Relaxed structures from a DFT study of O at the (21-31) twin boundary in hcp Ru

They can include metastable forms and reference structures, such as a clean host or a free molecule. Learned potentials proposed many of the starting structures, and made any amorphous part.

A periodic cell (ORu168), relaxed in r2SCAN with the first 24 atoms held:
169
Lattice="8.6692 6.1701 0 -6.474 6.1701 0 0 0 24.8674" pbc="T T T"
Ru -2.416 6.273 0.571
Ru 2.632 6.273 0.571
Ru 7.68 6.273 0.571
Ru -1.919 2.56 0.914
Ru 3.129 2.56 0.914
Ru 1.702 8.73 0.914
Ru -0.534 4.715 1.592
Ru 4.514 4.715 1.592
Ru 3.087 10.885 1.592
Ru 0.551 2.303 1.689
Ru -0.875 8.473 1.689
Ru 4.173 8.473 1.689
Ru -2.361 2.955 23.524
Ru 2.687 2.955 23.524
Ru -3.431 5.287 23.465
Ru 1.617 5.287 23.465
Ru 6.665 5.287 23.465
Ru 1.261 9.125 23.524
Ru 0.234 3.251 24.295
Ru -1.192 9.421 24.295
Ru 3.856 9.421 24.295
Ru -5.105 6.892 24.648
Ru -0.057 6.892 24.648
Ru 4.99 6.892 24.648
Ru -3.019 4.41 2.394
Ru 2.029 4.41 2.396
Ru 0.602 10.58 2.395
Ru -4.12 6.79 2.504
Ru 0.929 6.79 2.506
Ru 5.978 6.789 2.505
Ru -0.163 0.358 3.253
Ru -1.591 6.528 3.251
Ru 3.458 6.528 3.252
Ru -1.248 2.754 3.47
Ru 3.799 2.754 3.47
Ru 2.373 8.923 3.47
Ru 1.273 2.459 4.153
Ru -4.867 4.863 4.246
Ru 0.18 4.861 4.246
Ru 5.228 4.863 4.247
Ru -0.154 8.63 4.151
Ru 4.893 8.628 4.153
Ru -2.345 4.575 4.979
Ru 2.703 4.573 4.984
Ru 1.279 10.744 4.982
Ru -3.412 6.97 5.125
Ru 1.637 6.968 5.12
Ru 6.685 6.968 5.128
Ru 0.537 0.51 5.843
Ru -0.887 6.677 5.837
Ru 4.16 6.678 5.842
Ru -0.543 2.928 6
Ru -1.966 9.097 6.008
Ru 3.085 9.101 6.008
Ru 1.99 2.618 6.727
Ru 0.566 8.787 6.715
Ru 5.615 8.786 6.72
Ru -4.141 5.038 6.865
Ru 0.911 5.032 6.876
Ru 5.955 5.034 6.868
Ru -1.622 4.75 7.606
Ru 3.438 4.742 7.621
Ru 2.007 10.922 7.612
Ru -2.678 7.147 7.727
Ru 2.381 7.138 7.736
Ru 7.425 7.143 7.742
Ru -0.167 6.855 8.443
Ru -5.205 6.848 8.468
Ru 4.895 6.848 8.453
Ru 0.18 3.095 8.573
Ru -1.245 9.26 8.584
Ru 3.807 9.265 8.574
Ru -2.322 2.798 9.276
Ru 2.731 2.794 9.283
Ru 1.31 8.986 9.251
Ru -3.452 5.172 9.51
Ru 1.584 5.176 9.474
Ru 6.64 5.185 9.501
Ru -0.932 4.899 10.222
Ru 2.684 11.061 10.242
Ru -0.553 1.09 10.347
Ru 4.108 4.919 10.257
Ru -1.976 7.24 10.278
Ru 3.082 7.315 10.275
Ru 0.799 3.18 11.039
Ru -4.477 7.017 11.014
Ru 0.535 7.074 10.972
Ru 5.603 7.054 11.018
Ru -0.447 9.434 11.061
Ru 4.54 9.4 11.083
Ru 3.669 2.791 11.83
Ru -1.667 2.919 11.866
Ru 1.962 9.046 11.876
Ru 7.298 5.436 12.213
Ru -2.802 5.458 12.225
O 2.107 3.935 12.34
Ru 2.289 5.878 12.267
Ru -5.48 6.064 13.016
Ru -0.435 6.094 13.01
Ru 4.72 6.113 13.06
Ru 0.359 3.576 13.379
Ru -0.864 9.782 13.382
Ru 4.139 9.773 13.357
Ru -0.9 1.448 14.07
Ru 3.15 3.901 14.129
Ru -2.286 7.606 14.09
Ru 2.769 7.653 14.106
Ru 1.69 10.047 14.144
Ru -2.013 3.866 14.152
Ru 1.592 1.761 14.854
Ru 0.197 7.925 14.869
Ru 5.229 7.938 14.899
Ru 6.334 5.541 14.994
Ru -3.782 5.565 14.971
Ru 1.259 5.553 14.989
Ru -1.26 5.8 15.728
Ru 3.792 5.811 15.73
Ru 2.366 11.993 15.721
Ru -0.175 3.416 15.928
Ru -1.587 9.583 15.939
Ru 3.459 9.604 15.952
Ru -2.694 3.718 16.628
Ru 2.362 3.713 16.586
Ru 0.936 9.878 16.616
Ru -3.026 7.481 16.713
Ru 2.025 7.478 16.724
Ru 7.07 7.48 16.733
Ru 0.927 1.608 17.449
Ru -0.498 7.764 17.451
Ru 4.545 7.77 17.462
Ru -4.486 5.381 17.598
Ru 0.569 5.363 17.592
Ru 5.614 5.37 17.597
Ru -1.957 5.663 18.313
Ru 3.09 5.66 18.313
Ru 1.662 11.834 18.313
Ru -0.883 3.242 18.484
Ru 4.164 3.24 18.472
Ru 2.738 9.415 18.481
Ru -3.416 3.555 19.188
Ru 1.633 3.553 19.183
Ru 0.205 9.722 19.186
Ru -3.759 7.308 19.335
Ru 1.289 7.304 19.337
Ru 6.337 7.306 19.338
Ru 0.189 1.418 20.081
Ru -1.239 7.588 20.081
Ru 3.808 7.588 20.085
Ru -5.232 5.2 20.211
Ru -0.183 5.198 20.21
Ru 4.864 5.197 20.212
Ru -2.7 5.492 20.926
Ru 2.348 5.491 20.925
Ru 7.396 5.491 20.926
Ru -1.612 3.075 21.045
Ru 3.435 3.075 21.043
Ru 2.008 9.244 21.046
Ru 0.885 3.372 21.727
Ru -0.543 9.541 21.728
Ru 4.504 9.543 21.728
Ru -4.455 7.161 21.977
Ru 0.592 7.161 21.977
Ru 5.64 7.161 21.979
Ru -0.499 1.276 22.708
Ru -1.925 7.446 22.709
Ru 3.123 7.445 22.709
Ru -0.886 5.061 22.807
Ru 4.161 5.06 22.806
Ru 2.735 11.231 22.808

A periodic cell (ORu168), relaxed in r2SCAN with the first 24 atoms held:
169
Lattice="8.6692 6.1701 0 -6.474 6.1701 0 0 0 24.8674" pbc="T T T"
Ru -2.416 6.273 0.571
Ru 2.632 6.273 0.571
Ru 7.68 6.273 0.571
Ru -1.919 2.56 0.914
Ru 3.129 2.56 0.914
Ru 1.702 8.73 0.914
Ru -0.534 4.715 1.592
Ru 4.514 4.715 1.592
Ru 3.087 10.885 1.592
Ru 0.551 2.303 1.689
Ru -0.875 8.473 1.689
Ru 4.173 8.473 1.689
Ru -2.361 2.955 23.524
Ru 2.687 2.955 23.524
Ru -3.431 5.287 23.465
Ru 1.617 5.287 23.465
Ru 6.665 5.287 23.465
Ru 1.261 9.125 23.524
Ru 0.234 3.251 24.295
Ru -1.192 9.421 24.295
Ru 3.856 9.421 24.295
Ru -5.105 6.892 24.648
Ru -0.057 6.892 24.648
Ru 4.99 6.892 24.648
Ru -3.018 4.404 2.394
Ru 2.031 4.404 2.39
Ru 0.604 10.573 2.395
Ru -4.119 6.784 2.503
Ru 0.93 6.783 2.505
Ru 5.978 6.784 2.506
Ru -1.588 6.519 3.246
Ru -0.162 0.35 3.253
Ru 3.461 6.52 3.253
Ru -1.248 2.74 3.473
Ru 3.801 2.74 3.468
Ru 2.377 8.912 3.472
Ru 1.273 2.443 4.15
Ru -4.865 4.848 4.246
Ru 0.18 4.846 4.232
Ru 5.233 4.849 4.247
Ru -0.149 8.615 4.151
Ru 4.897 8.614 4.154
Ru -2.341 4.555 4.983
Ru 2.705 4.555 4.972
Ru 1.283 10.73 4.983
Ru -3.409 6.951 5.118
Ru 1.643 6.951 5.122
Ru 6.688 6.954 5.128
Ru 0.538 0.487 5.842
Ru -0.884 6.652 5.832
Ru 4.168 6.664 5.845
Ru -0.533 2.909 6.009
Ru -1.958 9.073 5.998
Ru 3.092 9.083 6.008
Ru 1.997 2.588 6.724
Ru 0.577 8.769 6.714
Ru 5.618 8.77 6.721
Ru -4.136 5.009 6.868
Ru 0.918 5.01 6.868
Ru 5.97 5.013 6.866
Ru -1.612 4.718 7.615
Ru 3.45 4.718 7.572
Ru 2.011 10.892 7.622
Ru -2.666 7.102 7.723
Ru 2.384 7.121 7.744
Ru 7.423 7.113 7.748
Ru -0.153 6.837 8.415
Ru -5.21 6.81 8.452
Ru 4.897 6.813 8.484
Ru 0.182 3.055 8.601
Ru -1.231 9.231 8.565
Ru 3.805 9.225 8.6
Ru 2.748 2.749 9.225
Ru -2.312 2.761 9.277
Ru 1.295 8.942 9.285
Ru 1.575 5.159 9.373
Ru -3.447 5.126 9.499
Ru 6.659 5.154 9.523
Ru 4.128 4.872 10.113
Ru -0.909 4.868 10.233
Ru -1.953 7.217 10.277
Ru 3.071 7.285 10.334
Ru 2.686 11.03 10.278
Ru -0.533 1.099 10.351
Ru -4.511 6.971 10.952
Ru 0.547 7.022 10.965
Ru 5.624 7.04 11.039
Ru 1.022 3.233 11.103
Ru -0.544 9.353 11.107
Ru 4.566 9.37 11.113
O 2.811 4.354 11.534
Ru -1.62 2.94 11.846
Ru 1.94 9.057 11.879
Ru 3.433 2.54 12.004
Ru 7.292 5.436 12.214
Ru -2.821 5.488 12.205
Ru 2.062 5.862 12.55
Ru -5.5 6.072 13.013
Ru -0.484 6.113 13.08
Ru 4.653 6.162 13.071
Ru 0.484 3.685 13.36
Ru -0.91 9.848 13.362
Ru 4.108 9.808 13.367
Ru -0.884 1.497 14.036
Ru -1.979 3.911 14.119
Ru 3.084 3.941 14.144
Ru -2.296 7.664 14.146
Ru 2.767 7.714 14.136
Ru 1.647 10.076 14.144
Ru 1.598 1.8 14.831
Ru 0.178 7.963 14.872
Ru 5.236 7.976 14.886
Ru -3.781 5.588 14.961
Ru 1.25 5.586 15.032
Ru 6.321 5.597 14.986
Ru -1.273 5.835 15.747
Ru 3.797 5.852 15.749
Ru 2.364 12.021 15.715
Ru -0.17 3.447 15.92
Ru -1.6 9.62 15.929
Ru 3.454 9.636 15.951
Ru -2.69 3.747 16.612
Ru 2.353 3.746 16.598
Ru 0.921 9.92 16.618
Ru -3.044 7.506 16.732
Ru 2.017 7.518 16.739
Ru 7.069 7.512 16.72
Ru 0.917 1.631 17.445
Ru -0.513 7.798 17.452
Ru 4.541 7.8 17.459
Ru -4.488 5.408 17.597
Ru 0.555 5.395 17.618
Ru 5.609 5.403 17.606
Ru -1.966 5.686 18.322
Ru 3.084 5.689 18.319
Ru 1.659 11.86 18.311
Ru -0.887 3.268 18.475
Ru 4.157 3.266 18.474
Ru 2.732 9.44 18.482
Ru -3.419 3.579 19.184
Ru 1.629 3.572 19.186
Ru 0.201 9.745 19.187
Ru -3.767 7.327 19.338
Ru 1.281 7.327 19.342
Ru 6.332 7.328 19.334
Ru 0.183 1.437 20.079
Ru -1.245 7.607 20.083
Ru 3.803 7.606 20.084
Ru -5.235 5.217 20.212
Ru -0.188 5.214 20.216
Ru 4.86 5.214 20.214
Ru -2.703 5.506 20.929
Ru 2.345 5.505 20.927
Ru 7.394 5.507 20.925
Ru -1.616 3.089 21.045
Ru 3.432 3.09 21.045
Ru 2.006 9.26 21.047
Ru 0.881 3.381 21.73
Ru -0.545 9.552 21.729
Ru 4.504 9.553 21.726
Ru -4.459 7.169 21.979
Ru 0.589 7.169 21.98
Ru 5.638 7.17 21.978
Ru -0.501 1.282 22.706
Ru -1.926 7.452 22.708
Ru 3.122 7.451 22.708
Ru -0.888 5.067 22.81
Ru 4.16 5.066 22.808
Ru 2.733 11.237 22.807

A slab (ORu168, net moment 7.8 μB), relaxed in r2SCAN with the first 24 atoms held:
169
Lattice="8.6692 6.1701 0 -6.474 6.1701 0 0 0 36.56" pbc="T T F"
Ru -3.426 5.297 16.71
Ru 1.621 5.297 16.71
Ru 6.669 5.297 16.71
Ru -2.357 2.965 16.772
Ru 2.691 2.965 16.772
Ru 1.265 9.135 16.772
Ru 0.242 3.263 17.549
Ru -1.184 9.433 17.549
Ru 3.864 9.433 17.549
Ru -5.107 6.9 17.895
Ru -0.059 6.9 17.895
Ru 4.989 6.9 17.895
Ru -2.416 6.271 18.692
Ru 2.632 6.271 18.692
Ru 7.679 6.271 18.692
Ru -1.924 2.556 19.03
Ru 3.123 2.556 19.03
Ru 1.697 8.726 19.03
Ru -0.541 4.71 19.712
Ru 4.506 4.71 19.712
Ru 3.08 10.88 19.712
Ru 0.541 2.297 19.809
Ru -0.885 8.467 19.809
Ru 4.162 8.467 19.809
Ru -5.607 5.982 6.496
Ru -0.559 5.982 6.496
Ru 4.488 5.982 6.496
Ru 0.576 3.576 6.623
Ru -0.851 9.746 6.623
Ru 4.197 9.746 6.623
Ru -1.929 3.941 7.255
Ru 3.119 3.941 7.255
Ru 1.692 10.111 7.255
Ru -0.891 1.531 7.42
Ru -2.317 7.701 7.42
Ru 2.731 7.701 7.42
Ru 1.646 1.753 8.109
Ru 0.22 7.923 8.109
Ru 5.268 7.923 8.11
Ru -3.785 5.565 8.198
Ru 1.263 5.565 8.198
Ru 6.31 5.565 8.198
Ru -1.262 5.819 8.943
Ru 3.785 5.819 8.943
Ru 2.359 11.989 8.943
Ru -0.165 3.411 9.081
Ru -1.591 9.581 9.081
Ru 3.457 9.581 9.081
Ru -2.7 3.725 9.814
Ru 2.348 3.725 9.814
Ru 0.921 9.895 9.814
Ru -3.04 7.487 9.978
Ru 2.008 7.487 9.978
Ru 7.056 7.487 9.978
Ru 0.909 1.616 10.702
Ru -0.517 7.786 10.702
Ru 4.531 7.786 10.702
Ru -4.491 5.386 10.828
Ru 0.557 5.386 10.828
Ru 5.604 5.386 10.828
Ru -1.967 5.671 11.558
Ru 3.081 5.671 11.558
Ru 1.655 11.841 11.558
Ru -0.89 3.261 11.707
Ru 4.158 3.261 11.707
Ru 2.732 9.431 11.707
Ru -3.419 3.569 12.402
Ru 1.629 3.568 12.402
Ru 0.202 9.739 12.402
Ru -3.765 7.316 12.571
Ru 1.283 7.316 12.571
Ru 6.331 7.316 12.571
Ru 0.184 1.429 13.315
Ru -1.242 7.599 13.315
Ru 3.806 7.599 13.315
Ru -5.232 5.206 13.444
Ru -0.184 5.205 13.444
Ru 4.863 5.205 13.444
Ru -2.7 5.505 14.168
Ru 2.348 5.505 14.168
Ru 7.395 5.505 14.168
Ru -1.617 3.084 14.281
Ru 3.431 3.084 14.281
Ru 2.004 9.254 14.281
Ru 0.881 3.383 14.972
Ru -0.545 9.553 14.972
Ru 4.503 9.553 14.971
Ru -4.456 7.173 15.224
Ru 0.592 7.173 15.223
Ru 5.639 7.173 15.223
Ru -0.496 1.285 15.956
Ru -0.884 5.07 16.049
Ru 4.163 5.07 16.049
Ru -1.922 7.455 15.956
Ru 3.125 7.455 15.956
Ru 2.737 11.24 16.049
Ru -3.024 4.408 20.518
Ru 2.023 4.407 20.517
Ru 0.597 10.577 20.518
Ru -4.125 6.786 20.628
Ru 0.923 6.785 20.627
Ru 5.971 6.785 20.626
Ru -0.169 0.355 21.379
Ru -1.596 6.525 21.377
Ru 3.452 6.525 21.378
Ru -1.253 2.749 21.592
Ru 3.794 2.748 21.593
Ru 2.368 8.919 21.592
Ru 1.267 2.454 22.282
Ru -0.16 8.623 22.278
Ru 4.888 8.623 22.277
Ru -4.869 4.862 22.372
Ru 0.179 4.862 22.373
Ru 5.227 4.862 22.371
Ru -2.346 4.565 23.114
Ru 2.702 4.565 23.11
Ru 1.276 10.736 23.111
Ru -3.41 6.968 23.261
Ru 1.637 6.968 23.263
Ru 6.685 6.967 23.262
Ru 0.538 0.503 23.983
Ru -0.886 6.673 23.984
Ru 4.161 6.676 23.982
Ru -0.539 2.922 24.15
Ru -1.964 9.096 24.151
Ru 3.084 9.098 24.151
Ru 1.989 2.622 24.862
Ru 0.565 8.793 24.861
Ru 5.612 8.795 24.856
Ru -4.138 5.03 24.993
Ru 0.909 5.027 24.988
Ru 5.961 5.03 24.99
Ru -1.612 4.741 25.731
Ru 3.434 4.741 25.728
Ru 2.008 10.914 25.733
Ru -2.682 7.145 25.868
Ru 2.368 7.144 25.866
Ru 7.413 7.146 25.863
Ru -5.199 6.841 26.586
Ru -0.152 6.843 26.58
Ru 4.888 6.846 26.587
Ru -1.25 9.253 26.744
Ru 3.802 9.264 26.742
Ru 0.182 3.089 26.762
Ru -2.338 2.77 27.476
Ru 2.727 2.779 27.482
Ru 1.288 8.931 27.481
Ru -3.429 5.181 27.627
Ru 1.615 5.168 27.61
Ru 6.666 5.17 27.617
Ru 4.158 4.931 28.314
Ru -0.902 4.927 28.353
Ru 2.718 11.092 28.366
Ru -0.525 1.106 28.452
Ru -1.951 7.287 28.456
Ru 3.096 7.279 28.47
Ru 0.586 7.035 29.137
Ru -4.476 7.071 29.142
Ru 5.613 7.055 29.139
Ru 0.904 3.27 29.273
Ru -0.5 9.455 29.291
Ru 4.565 9.463 29.298
Ru -1.616 2.932 29.939
Ru 1.997 9.11 29.945
Ru 3.435 2.937 30.015
Ru -2.711 5.349 30.067
Ru 7.373 5.349 30.069
Ru 2.368 5.366 30.08
O 2.877 4.11 31.402

A slab (ORu168, net moment 7.3 μB), relaxed in r2SCAN with the first 24 atoms held:
169
Lattice="8.6692 6.1701 0 -6.474 6.1701 0 0 0 36.56" pbc="T T F"
Ru -3.426 5.297 16.71
Ru 1.621 5.297 16.71
Ru 6.669 5.297 16.71
Ru -2.357 2.965 16.772
Ru 2.691 2.965 16.772
Ru 1.265 9.135 16.772
Ru 0.242 3.263 17.549
Ru -1.184 9.433 17.549
Ru 3.864 9.433 17.549
Ru -5.107 6.9 17.895
Ru -0.059 6.9 17.895
Ru 4.989 6.9 17.895
Ru -2.416 6.271 18.692
Ru 2.632 6.271 18.692
Ru 7.679 6.271 18.692
Ru -1.924 2.556 19.03
Ru 3.123 2.556 19.03
Ru 1.697 8.726 19.03
Ru -0.541 4.71 19.712
Ru 4.506 4.71 19.712
Ru 3.08 10.88 19.712
Ru 0.541 2.297 19.809
Ru -0.885 8.467 19.809
Ru 4.162 8.467 19.809
Ru -5.607 5.982 6.496
Ru -0.559 5.982 6.496
Ru 4.488 5.982 6.496
Ru 0.576 3.576 6.623
Ru -0.851 9.746 6.623
Ru 4.197 9.746 6.623
Ru -1.929 3.941 7.255
Ru 3.119 3.941 7.255
Ru 1.692 10.111 7.255
Ru -0.891 1.531 7.42
Ru -2.317 7.701 7.42
Ru 2.73 7.701 7.42
Ru 1.646 1.753 8.109
Ru 0.22 7.923 8.109
Ru 5.267 7.923 8.109
Ru -3.785 5.565 8.198
Ru 1.263 5.565 8.198
Ru 6.31 5.565 8.198
Ru -1.263 5.819 8.943
Ru 3.785 5.819 8.943
Ru 2.359 11.989 8.943
Ru -0.165 3.411 9.081
Ru -1.591 9.581 9.081
Ru 3.457 9.581 9.081
Ru -2.7 3.725 9.814
Ru 2.347 3.725 9.814
Ru 0.921 9.895 9.814
Ru -3.04 7.487 9.978
Ru 2.008 7.487 9.978
Ru 7.055 7.486 9.978
Ru 0.909 1.616 10.702
Ru -0.517 7.786 10.702
Ru 4.53 7.786 10.702
Ru -4.491 5.386 10.828
Ru 0.556 5.386 10.828
Ru 5.604 5.386 10.828
Ru -1.967 5.671 11.558
Ru 3.081 5.671 11.558
Ru 1.655 11.841 11.558
Ru -0.89 3.261 11.707
Ru 4.158 3.261 11.707
Ru 2.732 9.431 11.707
Ru -3.419 3.569 12.402
Ru 1.629 3.568 12.402
Ru 0.202 9.739 12.402
Ru -3.765 7.316 12.571
Ru 1.283 7.316 12.571
Ru 6.331 7.316 12.571
Ru 0.184 1.429 13.315
Ru -1.242 7.599 13.315
Ru 3.806 7.599 13.315
Ru -5.232 5.206 13.444
Ru -0.184 5.205 13.444
Ru 4.863 5.206 13.444
Ru -2.7 5.505 14.167
Ru 2.348 5.505 14.168
Ru 7.395 5.505 14.168
Ru -1.617 3.084 14.281
Ru 3.43 3.084 14.281
Ru 2.004 9.254 14.281
Ru 0.881 3.382 14.972
Ru -0.545 9.553 14.972
Ru 4.503 9.553 14.972
Ru -4.456 7.173 15.223
Ru 0.592 7.173 15.223
Ru 5.639 7.173 15.223
Ru -0.496 1.285 15.956
Ru -0.884 5.07 16.049
Ru 4.163 5.07 16.049
Ru -1.922 7.455 15.956
Ru 3.125 7.455 15.956
Ru 2.737 11.24 16.049
Ru -3.024 4.407 20.52
Ru 2.025 4.407 20.518
Ru 0.596 10.577 20.519
Ru -4.125 6.786 20.627
Ru 0.923 6.786 20.628
Ru 5.971 6.786 20.627
Ru -0.169 0.355 21.378
Ru -1.596 6.526 21.378
Ru 3.452 6.526 21.377
Ru -1.253 2.748 21.596
Ru 3.795 2.749 21.593
Ru 2.367 8.92 21.591
Ru 1.267 2.453 22.278
Ru -0.16 8.624 22.279
Ru 4.886 8.623 22.277
Ru -4.87 4.862 22.373
Ru 0.178 4.861 22.368
Ru 5.225 4.863 22.371
Ru -2.346 4.566 23.113
Ru 2.7 4.566 23.111
Ru 1.275 10.736 23.111
Ru -3.411 6.969 23.263
Ru 1.637 6.968 23.262
Ru 6.684 6.967 23.261
Ru 0.538 0.503 23.983
Ru -0.888 6.674 23.982
Ru 4.159 6.676 23.985
Ru -0.538 2.924 24.148
Ru -1.964 9.097 24.153
Ru 3.083 9.098 24.15
Ru 1.989 2.626 24.861
Ru 0.565 8.791 24.864
Ru 5.613 8.794 24.855
Ru -4.138 5.03 24.994
Ru 0.911 5.028 24.991
Ru 5.957 5.029 24.99
Ru -1.609 4.74 25.732
Ru 3.431 4.742 25.736
Ru 2.005 10.913 25.73
Ru -2.678 7.146 25.865
Ru 2.364 7.142 25.871
Ru 7.414 7.145 25.869
Ru -5.203 6.847 26.585
Ru -0.159 6.843 26.585
Ru 4.888 6.848 26.581
Ru 0.18 3.083 26.742
Ru -1.253 9.257 26.748
Ru 3.802 9.267 26.737
Ru -2.333 2.771 27.477
Ru 2.709 2.762 27.477
Ru 1.288 8.935 27.478
Ru -3.419 5.17 27.614
Ru 1.615 5.183 27.611
Ru 6.666 5.173 27.614
Ru 4.145 4.942 28.339
Ru -0.892 4.911 28.361
Ru 2.717 11.099 28.359
Ru -0.508 1.129 28.458
Ru -1.954 7.297 28.454
Ru 3.113 7.3 28.464
Ru -4.473 7.012 29.134
Ru 0.573 7.055 29.138
Ru 5.616 7.051 29.135
Ru -0.484 9.461 29.299
Ru 4.566 9.463 29.293
Ru 0.941 3.288 29.373
Ru 3.466 2.982 29.939
Ru 2.014 9.115 29.942
Ru -1.627 2.929 29.951
Ru -2.712 5.344 30.064
Ru 2.307 5.329 30.06
Ru 7.368 5.347 30.066
O 1.97 3.64 31.103

A slab (ORu168, net moment 6.6 μB), relaxed in r2SCAN with the first 24 atoms held:
169
Lattice="8.6692 6.1701 0 -6.474 6.1701 0 0 0 36.56" pbc="T T F"
Ru -3.426 5.297 16.71
Ru 1.621 5.297 16.71
Ru 6.669 5.297 16.71
Ru -2.357 2.965 16.772
Ru 2.691 2.965 16.772
Ru 1.265 9.135 16.772
Ru 0.242 3.263 17.549
Ru -1.184 9.433 17.549
Ru 3.864 9.433 17.549
Ru -5.107 6.9 17.895
Ru -0.059 6.9 17.895
Ru 4.989 6.9 17.895
Ru -2.416 6.271 18.692
Ru 2.632 6.271 18.692
Ru 7.679 6.271 18.692
Ru -1.924 2.556 19.03
Ru 3.123 2.556 19.03
Ru 1.697 8.726 19.03
Ru -0.541 4.71 19.712
Ru 4.506 4.71 19.712
Ru 3.08 10.88 19.712
Ru 0.541 2.297 19.809
Ru -0.885 8.467 19.809
Ru 4.162 8.467 19.809
Ru -5.607 5.982 6.496
Ru -0.56 5.982 6.496
Ru 4.488 5.982 6.496
Ru 0.576 3.576 6.623
Ru -0.851 9.746 6.623
Ru 4.197 9.746 6.623
Ru -1.929 3.941 7.255
Ru 3.119 3.941 7.255
Ru 1.692 10.111 7.255
Ru -0.891 1.531 7.42
Ru -2.317 7.701 7.42
Ru 2.73 7.701 7.42
Ru 1.646 1.752 8.109
Ru 0.22 7.923 8.109
Ru 5.268 7.923 8.109
Ru -3.785 5.565 8.198
Ru 1.263 5.565 8.198
Ru 6.31 5.565 8.198
Ru -1.262 5.819 8.943
Ru 3.785 5.819 8.943
Ru 2.359 11.989 8.943
Ru -0.165 3.411 9.081
Ru -1.591 9.581 9.081
Ru 3.457 9.581 9.081
Ru -2.7 3.725 9.814
Ru 2.347 3.725 9.814
Ru 0.921 9.895 9.814
Ru -3.04 7.487 9.978
Ru 2.008 7.486 9.978
Ru 7.055 7.487 9.978
Ru 0.909 1.616 10.702
Ru -0.517 7.786 10.702
Ru 4.53 7.786 10.702
Ru -4.491 5.386 10.828
Ru 0.556 5.386 10.828
Ru 5.604 5.386 10.828
Ru -1.967 5.671 11.558
Ru 3.081 5.671 11.558
Ru 1.655 11.841 11.558
Ru -0.89 3.261 11.707
Ru 4.158 3.261 11.707
Ru 2.732 9.431 11.707
Ru -3.419 3.568 12.402
Ru 1.629 3.568 12.402
Ru 0.202 9.739 12.402
Ru -3.765 7.316 12.571
Ru 1.283 7.316 12.571
Ru 6.331 7.316 12.571
Ru 0.184 1.429 13.315
Ru -1.242 7.599 13.315
Ru 3.806 7.599 13.315
Ru -5.232 5.205 13.444
Ru -0.185 5.205 13.444
Ru 4.863 5.205 13.444
Ru -2.7 5.505 14.168
Ru 2.347 5.504 14.168
Ru 7.395 5.505 14.168
Ru -1.617 3.084 14.281
Ru 3.43 3.084 14.281
Ru 2.004 9.254 14.281
Ru 0.881 3.383 14.971
Ru -0.545 9.553 14.972
Ru 4.503 9.552 14.972
Ru -4.456 7.173 15.223
Ru 0.592 7.173 15.223
Ru 5.639 7.173 15.223
Ru -0.496 1.285 15.956
Ru -0.884 5.07 16.049
Ru 4.163 5.07 16.049
Ru -1.922 7.455 15.956
Ru 3.125 7.455 15.956
Ru 2.737 11.24 16.049
Ru -3.025 4.407 20.516
Ru 2.024 4.407 20.519
Ru 0.598 10.577 20.518
Ru -4.125 6.785 20.626
Ru 0.923 6.786 20.627
Ru 5.97 6.785 20.628
Ru -0.17 0.356 21.38
Ru -1.596 6.526 21.377
Ru 3.452 6.525 21.378
Ru 3.795 2.75 21.592
Ru -1.254 2.75 21.593
Ru 2.368 8.919 21.593
Ru 1.265 2.456 22.277
Ru -0.159 8.624 22.278
Ru 4.888 8.623 22.28
Ru -4.869 4.86 22.369
Ru 0.179 4.863 22.372
Ru 5.228 4.862 22.371
Ru -2.346 4.567 23.11
Ru 2.704 4.566 23.113
Ru 1.276 10.736 23.111
Ru -3.413 6.968 23.257
Ru 1.636 6.967 23.262
Ru 6.683 6.967 23.263
Ru 0.537 0.503 23.978
Ru -0.889 6.674 23.982
Ru 4.161 6.675 23.981
Ru -0.537 2.926 24.152
Ru -1.966 9.096 24.153
Ru 3.084 9.096 24.154
Ru 1.989 2.621 24.866
Ru 0.564 8.794 24.859
Ru 5.612 8.792 24.865
Ru -4.137 5.03 24.988
Ru 0.91 5.032 24.989
Ru 5.958 5.033 24.99
Ru -1.614 4.741 25.73
Ru 3.435 4.738 25.737
Ru 2.009 10.91 25.733
Ru 2.371 7.145 25.861
Ru 7.417 7.146 25.869
Ru -2.69 7.152 25.863
Ru -5.203 6.841 26.573
Ru -0.151 6.847 26.574
Ru 4.896 6.848 26.586
Ru -1.25 9.26 26.748
Ru 0.175 3.088 26.75
Ru 3.802 9.257 26.756
Ru -2.331 2.77 27.487
Ru 2.704 2.776 27.489
Ru 1.289 8.938 27.484
Ru -3.437 5.176 27.615
Ru 1.628 5.18 27.608
Ru 6.664 5.181 27.623
Ru -0.906 4.927 28.348
Ru 4.149 4.914 28.369
Ru -1.933 7.27 28.387
Ru 2.711 11.084 28.362
Ru -0.503 1.115 28.452
Ru 3.109 7.278 28.456
Ru 0.579 7.047 29.137
Ru -4.528 7.058 29.185
Ru 5.617 7.069 29.15
Ru 0.936 3.342 29.308
Ru -0.498 9.455 29.306
Ru 4.577 9.472 29.305
Ru 2.016 9.094 29.941
Ru 3.462 2.806 29.99
Ru -1.611 2.98 29.951
Ru 2.346 5.309 30.055
Ru 7.362 5.331 30.068
Ru -2.705 5.409 30.072
O -3.405 7.095 30.867
